Relaxed point defects in Cs2SbAs5Mg8 (P4/mmm)

Each is one defect in a periodic cell, named by the atoms that it adds and removes. Nearby atoms may have rearranged, and its site needn't be the most stable one. Unless it was free, the lattice is the bulk crystal's, which may come from another functional.

One interstitial Sb atom (As20Cs8Mg32Sb5, charge -3), relaxed in r2SCAN:
65
Lattice="-12.7949 0 0 0 -12.7949 0 -6.3975 -6.3975 10.9587" pbc="T T T"
Cs -12.569 -12.637 0.085
Cs -6.656 -12.541 0.105
Cs -3.202 -9.656 0.083
Cs -6.545 -6.613 0.081
Cs -12.691 -6.505 0.077
Cs -9.541 -3.2 0.083
Cs -3.237 -3.157 0.063
Sb -9.516 -9.691 1.824
As -3.198 -12.826 2.449
As -13.064 -9.597 2.426
As -3.191 -6.36 2.441
As -9.598 -6.136 2.424
As -12.833 -3.21 2.441
As -6.367 -3.203 2.449
As -9.59 -13.104 2.479
As -6.093 -9.604 2.476
Mg -11.122 -11.143 3.501
Mg -11.094 -8.104 3.474
Mg -8.055 -8.079 3.491
Mg -8.048 -11.149 3.589
Mg -14.413 -14.419 3.725
Mg -4.78 -14.415 3.727
Mg -14.415 -4.779 3.736
Mg -4.774 -4.78 3.727
Mg -11.159 -14.523 3.807
Mg -8.041 -14.526 3.821
Mg -14.485 -11.15 3.788
Mg -4.672 -11.152 3.82
Mg -14.487 -8.039 3.787
Mg -4.675 -8.035 3.805
Mg -11.154 -4.71 3.786
Mg -8.044 -4.712 3.785
As -3.203 -15.991 5.484
Sb -12.746 -12.746 5.479
Sb -6.448 -12.746 5.49
Sb -12.735 -6.459 5.477
Sb -6.449 -6.45 5.475
As -9.61 -16.01 5.637
As -15.982 -9.583 5.637
As -9.594 -9.602 5.681
Mg -14.393 -14.378 7.108
Mg -4.812 -14.382 7.108
Mg -14.388 -4.806 7.111
Mg -4.816 -4.801 7.108
Mg -11.139 -14.405 7.28
Mg -8.08 -14.403 7.274
Mg -14.394 -11.12 7.271
Mg -11.133 -11.132 7.317
Mg -8.065 -11.131 7.332
Mg -4.793 -11.114 7.275
Mg -14.397 -8.053 7.286
Mg -11.13 -8.065 7.321
Mg -8.063 -8.062 7.316
Mg -4.792 -8.053 7.281
Mg -11.14 -4.799 7.286
Mg -8.073 -4.802 7.273
As -12.801 -15.992 8.471
As -6.428 -15.993 8.452
As -15.996 -12.765 8.451
As -15.997 -6.392 8.472
As -9.603 -12.805 8.671
As -12.799 -9.597 8.672
As -6.39 -9.591 8.672
As -9.598 -6.396 8.673
Cs -16.068 -15.911 9.696

One interstitial Sb atom (As20Cs8Mg32Sb5, charge +2, atomic moments summing to 0.4 μB), relaxed in r2SCAN:
65
Lattice="-12.7949 0 0 0 -12.7949 0 -6.3975 -6.3975 10.9587" pbc="T T T"
Cs -6.199 -12.777 0.002
Sb -10.348 -12.065 0.012
Cs -9.228 -8.773 0.01
Cs -9.612 -3.408 0.001
Cs -0.84 -0.359 0.004
As -12.792 -9.593 2.328
As -9.523 -12.849 2.408
As -6.373 -9.542 2.397
As -3.206 -6.392 2.375
As -12.835 -3.222 2.389
As -6.367 -3.239 2.392
As -3.249 -12.794 2.49
As -9.596 -6.353 2.484
Mg -11.226 -14.495 3.713
Mg -7.942 -14.526 3.75
Mg -14.444 -14.443 3.75
Mg -14.409 -11.156 3.688
Mg -11.195 -11.12 3.673
Mg -7.962 -11.077 3.727
Mg -4.781 -11.129 3.749
Mg -14.424 -8.023 3.671
Mg -11.18 -8.031 3.699
Mg -4.751 -7.994 3.727
Mg -14.447 -4.785 3.711
Mg -11.197 -4.76 3.746
Mg -4.754 -4.785 3.739
Mg -4.786 -14.446 3.758
Mg -8.008 -7.996 3.758
Mg -8.008 -4.765 3.763
As -9.601 -15.959 5.449
Sb -12.754 -12.788 5.422
As -9.599 -9.627 5.426
Sb -6.439 -12.791 5.458
As -15.983 -9.551 5.499
Sb -12.851 -6.409 5.489
Sb -6.358 -6.387 5.534
As -16.002 -3.228 5.528
Mg -14.405 -14.398 7.202
Mg -11.148 -14.406 7.223
Mg -4.785 -14.416 7.247
Mg -14.396 -11.166 7.196
Mg -11.149 -11.185 7.215
Mg -8.039 -11.185 7.24
Mg -4.781 -11.155 7.207
Mg -14.345 -8.126 7.213
Mg -11.181 -8.055 7.196
Mg -4.824 -8.089 7.247
Mg -8.043 -8.046 7.21
Mg -11.185 -4.752 7.198
Mg -14.37 -4.687 7.231
Mg -8.031 -14.412 7.26
Mg -8.026 -4.754 7.256
Mg -4.808 -4.714 7.288
As -15.984 -12.749 8.476
As -9.651 -6.405 8.466
As -12.772 -15.956 8.553
As -6.414 -15.973 8.599
As -9.601 -12.794 8.569
As -12.762 -9.635 8.564
As -6.425 -9.62 8.563
As -15.922 -6.451 8.569
Cs -9.601 -15.923 10.949
Cs -6.452 -12.8 10.95
Cs -12.626 -12.687 10.951
Cs -9.72 -9.791 10.951

One interstitial Sb atom (As20Cs8Mg32Sb5, charge -2, atomic moments summing to 0.5 μB), relaxed in r2SCAN:
65
Lattice="-12.7949 0 0 0 -12.7949 0 -6.3975 -6.3975 10.9587" pbc="T T T"
Cs -12.627 -12.693 0.073
Cs -6.654 -12.541 0.101
Cs -3.191 -9.651 0.061
Cs -6.496 -6.564 0.073
Cs -12.717 -6.48 0.056
Cs -9.545 -3.21 0.061
Cs -3.244 -3.153 0.054
Sb -9.435 -9.766 1.865
As -3.209 -12.81 2.425
As -12.971 -9.634 2.425
As -3.181 -6.369 2.417
As -9.561 -6.231 2.425
As -12.824 -3.219 2.416
As -6.386 -3.191 2.425
As -9.629 -13.008 2.494
As -6.183 -9.565 2.494
Mg -11.088 -8.11 3.503
Mg -14.426 -14.427 3.704
Mg -4.785 -14.41 3.709
Mg -8.028 -11.164 3.712
Mg -11.124 -11.134 3.7
Mg -8.059 -8.074 3.698
Mg -14.411 -4.783 3.723
Mg -4.767 -4.768 3.704
Mg -11.149 -4.744 3.75
Mg -11.186 -14.517 3.794
Mg -8.052 -14.494 3.793
Mg -14.478 -11.164 3.772
Mg -4.7 -11.142 3.793
Mg -14.453 -8.046 3.751
Mg -4.677 -8.009 3.795
Mg -8.031 -4.719 3.771
Sb -12.766 -12.761 5.488
Sb -6.434 -12.76 5.494
Sb -12.732 -6.462 5.461
Sb -6.432 -6.426 5.488
As -3.205 -3.194 5.468
As -9.612 -16.009 5.584
As -15.982 -9.582 5.587
As -9.591 -9.604 5.694
Mg -14.403 -14.385 7.117
Mg -4.808 -14.386 7.113
Mg -14.389 -4.805 7.105
Mg -4.808 -4.791 7.118
Mg -11.148 -14.416 7.266
Mg -8.08 -14.41 7.254
Mg -14.405 -11.122 7.258
Mg -11.148 -11.144 7.341
Mg -4.785 -11.115 7.255
Mg -11.142 -8.052 7.332
Mg -14.401 -8.047 7.262
Mg -8.05 -8.047 7.341
Mg -4.779 -8.047 7.268
Mg -11.149 -4.793 7.262
Mg -8.072 -4.79 7.258
Mg -8.052 -11.143 7.352
As -12.807 -15.996 8.471
As -6.433 -15.989 8.454
As -16 -12.761 8.454
As -15.993 -6.387 8.472
As -9.605 -12.819 8.656
As -12.813 -9.594 8.657
As -6.376 -9.59 8.658
As -9.601 -6.381 8.657
Cs -16.09 -15.897 9.711

As in place of one Cs atom (As21Cs7Mg32Sb4, charge +2), loosely relaxed in r2SCAN:
64
Lattice="-12.7949 0 0 0 -12.7949 0 -6.3975 -6.3975 10.9587" pbc="T T T"
Cs -3.245 -3.156 0.012
Cs -12.648 -12.73 0.071
Cs -6.591 -12.595 0.076
Cs -3.222 -9.605 0.087
Cs -6.465 -6.547 0.071
Cs -0.097 -6.291 0.144
Cs -9.58 -3.165 0.087
As -3.163 -12.78 2.371
As -12.812 -9.606 2.43
As -9.582 -6.374 2.429
As -3.172 -6.441 2.448
As -6.407 -3.23 2.372
As -9.638 -12.835 2.481
As -6.352 -9.549 2.484
As -12.748 -3.22 2.45
Mg -4.779 -14.409 3.536
Mg -8.025 -14.461 3.706
Mg -14.412 -14.438 3.688
Mg -14.407 -11.188 3.732
Mg -4.725 -11.163 3.707
Mg -11.184 -11.15 3.738
Mg -8.071 -11.117 3.662
Mg -11.151 -8.036 3.693
Mg -8.039 -8.003 3.738
Mg -14.382 -4.806 3.74
Mg -8 -4.78 3.733
Mg -4.749 -4.776 3.688
Mg -11.163 -14.462 3.797
Mg -14.389 -8.048 3.776
Mg -4.723 -8.025 3.799
Mg -11.14 -4.798 3.779
Sb -6.428 -12.759 5.391
As -15.942 -3.246 5.423
As -9.588 -9.601 5.503
Sb -12.767 -6.424 5.538
As -9.518 -16.007 5.58
Sb -12.818 -12.843 5.551
As -15.978 -9.672 5.582
Sb -6.344 -6.372 5.551
Mg -4.744 -14.443 6.734
Mg -14.359 -14.606 7.223
Mg -8.035 -14.312 7.176
Mg -4.875 -11.158 7.182
Mg -14.322 -11.115 7.18
Mg -8.073 -4.866 7.182
Mg -4.581 -4.829 7.221
Mg -11.134 -14.447 7.335
Mg -11.142 -11.193 7.276
Mg -8.043 -11.146 7.264
Mg -4.742 -8.055 7.336
Mg -14.393 -8.049 7.302
Mg -11.14 -8.049 7.272
Mg -7.996 -8.046 7.277
Mg -11.139 -4.798 7.301
Mg -14.337 -4.852 7.383
As -6.22 -15.849 8.516
As -16.137 -12.98 8.524
As -12.739 -16.027 8.64
As -9.556 -12.802 8.618
As -12.781 -9.644 8.625
As -6.387 -9.633 8.617
As -15.957 -6.449 8.642
As -9.546 -6.409 8.626
As -16.886 -15.112 9.388

As in place of one Cs atom (As21Cs7Mg32Sb4, charge -2), relaxed in r2SCAN:
64
Lattice="-12.7949 0 0 0 -12.7949 0 -6.3975 -6.3975 10.9587" pbc="T T T"
Cs -12.744 -6.373 -0.001
Cs -6.409 -0.023 0.02
As -12.992 -11.539 1.268
As -12.878 -3.213 2.301
Mg -11.821 -13.636 2.405
As -3.442 -12.949 2.431
As -9.409 -12.741 2.393
As -6.367 -9.594 2.399
As -3.223 -6.427 2.395
As -9.552 -6.306 2.427
As -6.489 -3.253 2.445
As -12.657 -9.403 2.471
Mg -14.397 -11.361 3.455
Mg -14.53 -14.473 3.701
Mg -11.093 -11.141 3.7
Mg -4.757 -8.064 3.749
Mg -7.958 -7.989 3.684
Mg -14.439 -4.788 3.672
Mg -4.802 -4.807 3.712
Mg -11.129 -4.53 3.729
Mg -8.195 -14.479 3.818
Mg -4.929 -14.496 3.789
Mg -4.795 -11.223 3.75
Mg -7.965 -11.143 3.759
Mg -14.477 -8.055 3.754
Mg -10.982 -7.944 3.797
Mg -8.02 -4.784 3.853
Sb -12.758 -12.849 5.366
As -3.182 -9.651 5.424
Sb -12.766 -6.413 5.401
Sb -6.43 -12.813 5.539
As -9.528 -9.596 5.507
Sb -6.36 -6.447 5.542
As -3.205 -3.262 5.482
As -9.513 -3.302 5.609
Mg -11.141 -14.474 7.115
Mg -14.375 -11.228 7.104
Mg -14.382 -14.451 7.178
Mg -4.744 -14.443 7.241
Mg -11.168 -11.227 7.178
Mg -4.743 -11.213 7.228
Mg -14.389 -8.067 7.172
Mg -11.144 -8.065 7.22
Mg -14.397 -4.811 7.206
Mg -11.124 -4.816 7.229
Mg -8.018 -14.463 7.283
Mg -8.012 -11.208 7.295
Mg -7.981 -8.061 7.311
Mg -4.739 -8.076 7.274
Mg -7.989 -4.814 7.333
Mg -4.75 -4.811 7.296
As -12.774 -16.029 8.504
As -15.931 -12.82 8.519
As -12.786 -9.644 8.493
As -15.919 -6.46 8.526
As -6.35 -15.984 8.574
As -9.63 -12.832 8.554
As -6.345 -9.662 8.585
As -9.616 -6.462 8.574
Cs -12.779 -12.883 10.927
Cs -15.95 -9.581 10.911
Cs -9.495 -9.445 10.949
Cs -16.252 -16.297 10.955
Cs -9.491 -16.214 10.95

As in place of one Cs atom (As21Cs7Mg32Sb4, charge -4), relaxed in r2SCAN:
64
Lattice="-12.7949 0 0 0 -12.7949 0 -6.3975 -6.3975 10.9587" pbc="T T T"
Cs -6.657 -12.546 0.021
Cs -12.428 -12.382 0.01
Cs -6.707 -6.651 0.036
As -9.598 -12.806 2.436
As -3.195 -12.803 2.365
As -6.384 -9.595 2.423
As -3.206 -6.381 2.368
As -12.817 -3.191 2.372
As -6.397 -3.202 2.361
As -12.807 -9.591 2.468
As -9.601 -6.384 2.456
Mg -4.737 -14.461 3.739
Mg -11.194 -14.431 3.702
Mg -8.014 -14.439 3.697
Mg -14.439 -11.186 3.712
Mg -11.166 -11.172 3.75
Mg -8.02 -11.167 3.717
Mg -4.755 -11.181 3.692
Mg -14.443 -7.996 3.712
Mg -8.019 -8.027 3.731
Mg -4.762 -8.006 3.698
Mg -11.198 -4.75 3.708
Mg -8.015 -4.753 3.711
Mg -14.467 -14.456 3.77
Mg -11.176 -8.012 3.767
Mg -14.473 -4.724 3.756
Mg -4.74 -4.729 3.758
As -9.592 -9.597 5.438
As -3.198 -9.59 5.359
As -9.609 -3.199 5.362
As -3.215 -3.195 5.422
Sb -12.823 -12.825 5.505
Sb -6.367 -12.825 5.487
Sb -6.37 -6.37 5.492
Sb -12.84 -6.348 5.511
Mg -11.122 -14.418 7.192
Mg -8.094 -14.419 7.163
Mg -11.166 -11.165 7.206
Mg -8.017 -11.174 7.202
Mg -14.411 -11.104 7.181
Mg -4.768 -11.102 7.162
Mg -14.419 -8.081 7.188
Mg -4.771 -8.073 7.18
Mg -11.17 -8.019 7.204
Mg -8.022 -8.022 7.205
Mg -11.114 -4.767 7.192
Mg -8.089 -4.777 7.176
Mg -4.649 -14.534 7.658
Mg -4.65 -4.651 7.732
Mg -14.535 -14.534 7.82
Mg -14.545 -4.642 7.79
As -9.594 -12.752 8.512
As -12.745 -9.591 8.518
As -6.435 -9.598 8.507
As -9.599 -6.443 8.515
As -12.461 -15.993 8.619
As -6.721 -15.988 8.551
As -15.995 -12.459 8.571
As -15.992 -6.725 8.597
As -16.039 -15.973 9.401
Cs -9.576 -15.934 10.94
Cs -16.091 -9.6 10.938
Cs -9.528 -9.618 10.933
Cs -18.75 -13.243 10.953

As in place of one Cs atom (As21Cs7Mg32Sb4, charge +1, atomic moments summing to 0.4 μB), loosely relaxed in r2SCAN:
64
Lattice="-12.7949 0 0 0 -12.7949 0 -6.3975 -6.3975 10.9587" pbc="T T T"
Cs -3.228 -3.17 0.009
Cs -12.63 -12.701 0.064
Cs -6.598 -12.59 0.057
Cs -3.215 -9.597 0.077
Cs -6.491 -6.563 0.064
Cs -12.828 -6.359 0.134
Cs -9.589 -3.178 0.077
As -3.162 -12.785 2.38
As -12.813 -9.609 2.439
As -9.58 -6.375 2.441
As -3.171 -6.444 2.449
As -12.744 -3.222 2.45
As -6.402 -3.232 2.38
As -9.622 -12.835 2.453
As -6.353 -9.566 2.453
Mg -4.772 -14.416 3.568
Mg -8.023 -14.451 3.705
Mg -14.404 -14.438 3.7
Mg -14.406 -11.189 3.745
Mg -11.171 -11.167 3.733
Mg -4.737 -11.165 3.705
Mg -8.06 -11.128 3.656
Mg -11.148 -8.041 3.704
Mg -8.021 -8.017 3.734
Mg -14.383 -4.805 3.741
Mg -7.999 -4.782 3.746
Mg -4.75 -4.785 3.7
Mg -11.151 -14.446 3.787
Mg -14.395 -8.055 3.785
Mg -4.742 -8.037 3.787
Mg -11.135 -4.794 3.787
Sb -6.423 -12.764 5.408
As -15.944 -3.244 5.425
Sb -12.805 -12.838 5.54
As -9.587 -9.602 5.504
Sb -12.772 -6.42 5.538
Sb -6.347 -6.384 5.54
As -9.516 -16.001 5.579
As -15.983 -9.673 5.578
Mg -4.74 -14.449 6.787
Mg -14.392 -14.569 7.242
Mg -8.029 -14.315 7.203
Mg -4.874 -11.16 7.205
Mg -14.341 -11.147 7.192
Mg -8.041 -4.848 7.193
Mg -4.62 -4.797 7.244
Mg -11.138 -14.439 7.317
Mg -11.151 -11.188 7.271
Mg -8.045 -11.143 7.264
Mg -14.404 -8.053 7.297
Mg -4.751 -8.051 7.317
Mg -11.144 -8.046 7.273
Mg -8.001 -8.039 7.271
Mg -11.137 -4.786 7.297
Mg -14.362 -4.828 7.362
As -6.252 -15.868 8.52
As -16.116 -12.938 8.52
As -12.745 -16.014 8.619
As -9.568 -12.791 8.61
As -12.789 -9.642 8.614
As -6.398 -9.621 8.611
As -15.97 -6.445 8.619
As -9.548 -6.4 8.614
As -16.85 -15.135 9.402

As in place of one Cs atom (As21Cs7Mg32Sb4, charge -1, atomic moments summing to 0.4 μB), loosely relaxed in r2SCAN:
64
Lattice="-12.7949 0 0 0 -12.7949 0 -6.3975 -6.3975 10.9587" pbc="T T T"
As -13.352 -11.765 1.374
As -9.477 -12.701 2.337
As -12.882 -3.251 2.307
As -3.248 -12.834 2.424
As -6.373 -9.574 2.37
As -3.231 -6.423 2.373
As -9.578 -6.342 2.416
As -6.471 -3.225 2.417
Mg -11.824 -13.711 2.478
As -12.745 -9.563 2.453
Mg -14.469 -14.487 3.745
Mg -4.854 -14.485 3.732
Mg -4.782 -11.165 3.707
Mg -7.969 -11.135 3.712
Mg -14.489 -8.039 3.72
Mg -7.977 -7.993 3.693
Mg -4.773 -8.036 3.731
Mg -14.45 -4.802 3.675
Mg -4.804 -4.794 3.704
Mg -11.136 -4.565 3.73
Mg -8.212 -14.461 3.76
Mg -14.421 -11.248 3.833
Mg -11.077 -11.157 3.778
Mg -11.031 -7.981 3.773
Mg -8.022 -4.78 3.823
Sb -12.728 -12.868 5.422
Sb -12.774 -6.439 5.393
Sb -6.395 -12.817 5.455
As -15.976 -9.628 5.456
As -9.537 -9.601 5.486
Sb -6.361 -6.439 5.527
As -3.197 -3.251 5.464
As -9.509 -3.297 5.577
Mg -11.11 -14.493 7.146
Mg -14.377 -14.466 7.206
Mg -7.987 -14.476 7.234
Mg -4.74 -14.453 7.214
Mg -14.36 -11.234 7.191
Mg -11.14 -11.224 7.221
Mg -7.988 -11.212 7.245
Mg -4.74 -11.214 7.211
Mg -14.384 -8.066 7.196
Mg -11.14 -8.065 7.219
Mg -14.39 -4.819 7.201
Mg -11.116 -4.825 7.208
Mg -7.981 -8.053 7.303
Mg -4.744 -8.06 7.289
Mg -7.986 -4.81 7.326
Mg -4.749 -4.812 7.298
As -12.761 -16.048 8.508
As -15.948 -12.832 8.52
As -9.573 -12.841 8.536
As -12.767 -9.638 8.521
As -15.92 -6.447 8.537
As -6.34 -15.983 8.576
As -6.349 -9.669 8.561
As -9.612 -6.459 8.568
Cs -16.146 -16.186 10.926
Cs -9.545 -16.094 10.902
Cs -19.163 -12.783 10.931
Cs -12.777 -12.825 10.932
Cs -15.996 -9.577 10.906
Cs -9.452 -9.455 10.93
Cs -12.792 -6.427 10.94

As in place of one Cs atom (As21Cs7Mg32Sb4, charge -3, atomic moments summing to 0.5 μB), relaxed in r2SCAN:
64
Lattice="-12.7949 0 0 0 -12.7949 0 -6.3975 -6.3975 10.9587" pbc="T T T"
Cs -6.653 -12.55 0.027
Cs -12.517 -12.476 0.014
Cs -12.374 -6.82 0
Cs -6.669 -6.618 0.017
As -9.593 -12.81 2.443
As -3.197 -12.793 2.377
As -6.38 -9.598 2.433
As -3.201 -6.389 2.381
As -12.801 -3.193 2.386
As -6.402 -3.198 2.377
As -12.809 -9.587 2.47
As -9.605 -6.379 2.463
Mg -14.45 -14.442 3.739
Mg -11.181 -14.429 3.719
Mg -8.015 -14.435 3.723
Mg -4.745 -14.447 3.731
Mg -14.438 -11.175 3.725
Mg -11.159 -11.164 3.738
Mg -8.018 -11.169 3.729
Mg -4.756 -11.177 3.717
Mg -14.438 -7.999 3.735
Mg -8.026 -8.031 3.725
Mg -4.76 -8.012 3.711
Mg -11.191 -4.753 3.736
Mg -8.02 -4.753 3.725
Mg -14.455 -4.736 3.747
Mg -4.748 -4.74 3.734
Mg -11.178 -8.011 3.775
As -3.198 -9.591 5.406
As -9.601 -3.197 5.415
As -3.206 -3.191 5.419
Sb -12.815 -12.816 5.505
Sb -6.36 -12.83 5.507
As -9.591 -9.598 5.46
Sb -6.376 -6.377 5.495
Sb -12.843 -6.345 5.53
Mg -11.114 -14.407 7.202
Mg -8.054 -14.434 7.202
Mg -11.158 -11.162 7.236
Mg -8.01 -11.181 7.22
Mg -14.397 -11.096 7.195
Mg -4.755 -11.133 7.201
Mg -4.784 -8.082 7.191
Mg -14.429 -8.048 7.221
Mg -11.174 -8.013 7.22
Mg -8.028 -8.03 7.232
Mg -11.147 -4.759 7.227
Mg -8.089 -4.793 7.192
Mg -14.513 -14.509 7.496
Mg -4.675 -4.683 7.466
Mg -4.666 -14.513 7.59
Mg -14.547 -4.648 7.735
As -9.579 -12.77 8.54
As -12.755 -9.579 8.544
As -6.423 -9.61 8.535
As -9.608 -6.43 8.543
As -6.624 -16.035 8.558
As -12.562 -15.949 8.607
As -15.949 -12.548 8.566
As -16.038 -6.639 8.592
As -16.058 -15.94 9.377
Cs -9.589 -15.936 10.949
Cs -16.072 -9.596 10.947
Cs -9.539 -9.619 10.943

As in place of one Mg atom (As21Cs8Mg31Sb4, charge +3), relaxed in r2SCAN:
64
Lattice="-12.7949 0 0 0 -12.7949 0 -6.3975 -6.3975 10.9587" pbc="T T T"
Cs -3.202 -3.207 0.002
As -3.217 -12.788 2.346
As -6.39 -9.592 2.331
As -9.602 -6.38 2.335
As -12.798 -3.212 2.346
As -3.15 -6.451 2.382
As -6.464 -3.136 2.378
As -9.799 -12.6 2.539
As -12.616 -9.785 2.538
Mg -14.457 -14.45 3.611
Mg -7.973 -7.965 3.586
Mg -4.792 -14.406 3.694
Mg -4.792 -11.166 3.666
Mg -7.957 -11.083 3.735
Mg -11.092 -7.952 3.733
Mg -4.761 -8.036 3.691
Mg -14.415 -4.785 3.697
Mg -11.178 -4.783 3.67
Mg -4.776 -4.762 3.677
Mg -8.045 -4.749 3.693
Mg -11.234 -14.526 3.754
Mg -8.05 -14.424 3.841
Mg -14.53 -11.227 3.759
Mg -14.438 -8.038 3.84
As -11.17 -11.156 3.968
Sb -6.406 -6.401 5.447
As -3.185 -3.182 5.442
Sb -12.761 -12.769 5.494
Sb -6.413 -12.776 5.46
As -9.643 -9.647 5.453
As -3.191 -9.609 5.464
Sb -12.78 -6.415 5.462
As -9.613 -3.193 5.461
Mg -11.124 -14.436 7.245
Mg -4.79 -14.433 7.206
Mg -4.766 -11.162 7.185
Mg -14.43 -11.138 7.245
Mg -4.751 -8.011 7.221
Mg -14.431 -4.79 7.207
Mg -11.163 -4.772 7.184
Mg -8.01 -4.754 7.223
Mg -4.766 -4.769 7.237
Mg -14.5 -14.497 7.291
Mg -8.002 -14.432 7.254
Mg -8.017 -11.192 7.261
Mg -14.425 -8.013 7.256
Mg -11.184 -8.028 7.253
Mg -7.944 -7.946 7.332
Mg -11.171 -11.185 7.415
As -12.788 -15.99 8.503
As -15.99 -12.79 8.506
As -6.389 -9.605 8.531
As -9.607 -6.395 8.526
As -6.39 -15.996 8.569
As -9.574 -12.817 8.582
As -12.805 -9.588 8.574
As -15.99 -6.395 8.569
Cs -15.968 -15.958 10.913
Cs -9.688 -15.992 10.905
Cs -12.791 -12.791 10.949
Cs -6.392 -12.733 10.907
Cs -15.988 -9.68 10.905
Cs -12.739 -6.403 10.903
Cs -6.429 -6.418 10.922

As in place of one Mg atom (As21Cs8Mg31Sb4, charge +1), relaxed in r2SCAN:
64
Lattice="-12.7949 0 0 0 -12.7949 0 -6.3975 -6.3975 10.9587" pbc="T T T"
As -3.226 -12.805 2.366
As -9.737 -12.697 2.409
As -12.686 -9.746 2.426
As -6.411 -9.586 2.372
As -9.591 -6.405 2.375
As -3.157 -6.448 2.387
As -12.811 -3.223 2.363
As -6.449 -3.157 2.384
Mg -14.475 -14.471 3.679
Mg -11.236 -14.482 3.731
Mg -4.804 -14.412 3.712
Mg -14.486 -11.231 3.736
Mg -4.799 -11.169 3.68
Mg -7.98 -7.975 3.718
Mg -4.762 -8.036 3.708
Mg -14.416 -4.799 3.714
Mg -11.175 -4.794 3.681
Mg -8.04 -4.756 3.709
Mg -4.767 -4.765 3.694
Mg -8.068 -14.41 3.783
Mg -8.052 -11.077 3.752
Mg -14.411 -8.068 3.789
Mg -11.081 -8.047 3.756
As -11.196 -11.213 3.894
Sb -12.888 -12.883 5.48
Sb -6.427 -12.77 5.462
As -3.191 -9.611 5.459
As -9.469 -9.463 5.542
Sb -12.773 -6.424 5.463
Sb -6.365 -6.364 5.467
As -9.614 -3.188 5.46
As -3.219 -3.219 5.452
Mg -14.492 -14.497 7.248
Mg -11.168 -14.421 7.234
Mg -8.029 -14.406 7.247
Mg -4.797 -14.419 7.213
Mg -14.418 -11.165 7.235
Mg -11.158 -11.156 7.187
Mg -4.765 -11.157 7.215
Mg -4.742 -8.014 7.229
Mg -14.42 -4.799 7.215
Mg -11.161 -4.768 7.217
Mg -4.76 -4.76 7.242
Mg -8.013 -4.744 7.231
Mg -8.01 -11.128 7.261
Mg -14.404 -8.027 7.255
Mg -11.128 -8.012 7.26
Mg -7.953 -7.956 7.286
As -12.802 -16.004 8.534
As -15.999 -12.799 8.53
As -9.608 -12.773 8.533
As -12.772 -9.607 8.538
As -6.398 -15.977 8.566
As -6.353 -9.581 8.573
As -15.979 -6.398 8.567
As -9.584 -6.358 8.572
Cs -15.973 -15.967 10.941
Cs -9.652 -15.978 10.916
Cs -12.798 -12.788 10.935
Cs -6.401 -12.754 10.915
Cs -16.004 -9.655 10.926
Cs -9.61 -9.601 10.939
Cs -12.755 -6.385 10.926
Cs -6.418 -6.411 10.947

Sb in place of one Cs atom (As20Cs7Mg32Sb5, charge +2), loosely relaxed in r2SCAN:
64
Lattice="-12.7949 0 0 0 -12.7949 0 -6.3975 -6.3975 10.9587" pbc="T T T"
Sb -0.77 -12.008 1.195
As -6.378 -9.59 2.32
As -9.579 -6.429 2.33
As -3.204 -6.416 2.324
As -6.364 -3.215 2.326
As -9.592 -12.802 2.357
As -2.999 -12.666 2.437
As -12.92 -9.786 2.443
As -12.787 -3.205 2.358
Mg -8.002 -14.45 3.648
Mg -7.99 -11.174 3.632
Mg -14.415 -4.804 3.638
Mg -4.761 -14.544 3.714
Mg -11.142 -14.449 3.673
Mg -4.764 -11.022 3.739
Mg -14.568 -8.027 3.746
Mg -11.044 -8.032 3.717
Mg -7.997 -8.029 3.684
Mg -4.82 -7.975 3.66
Mg -11.14 -4.791 3.652
Mg -8.012 -4.78 3.681
Mg -4.765 -4.796 3.685
Mg -14.308 -14.502 3.809
Mg -11.086 -11.279 3.812
Mg -14.464 -11.122 4.136
Sb -6.299 -12.807 5.353
As -9.594 -9.619 5.412
Sb -12.78 -6.495 5.36
As -9.574 -3.22 5.416
As -3.174 -3.199 5.413
Sb -12.768 -12.821 5.546
As -3.235 -9.559 5.529
Sb -6.392 -6.401 5.46
Mg -7.986 -14.452 7.147
Mg -11.12 -14.47 7.214
Mg -4.75 -14.437 7.215
Mg -7.988 -11.185 7.152
Mg -4.758 -11.192 7.244
Mg -14.397 -8.038 7.248
Mg -11.152 -8.046 7.22
Mg -14.403 -4.806 7.158
Mg -11.139 -4.807 7.153
Mg -14.416 -14.453 7.265
Mg -11.136 -11.174 7.267
Mg -7.995 -8.018 7.268
Mg -4.786 -8.01 7.295
Mg -8.005 -4.789 7.262
Mg -4.778 -4.799 7.27
Mg -14.4 -11.19 7.385
As -12.771 -16.058 8.48
As -6.388 -15.985 8.532
As -9.528 -12.819 8.476
As -6.408 -9.646 8.523
As -15.946 -6.387 8.523
As -9.602 -6.407 8.532
As -16.002 -12.833 8.571
As -12.756 -9.591 8.573
Cs -9.793 -15.793 10.802
Cs -16.012 -16.126 10.886
Cs -6.363 -12.78 10.87
Cs -12.873 -12.71 10.934
Cs -9.446 -9.569 10.887
Cs -16.214 -9.384 10.921
Cs -12.813 -6.438 10.87
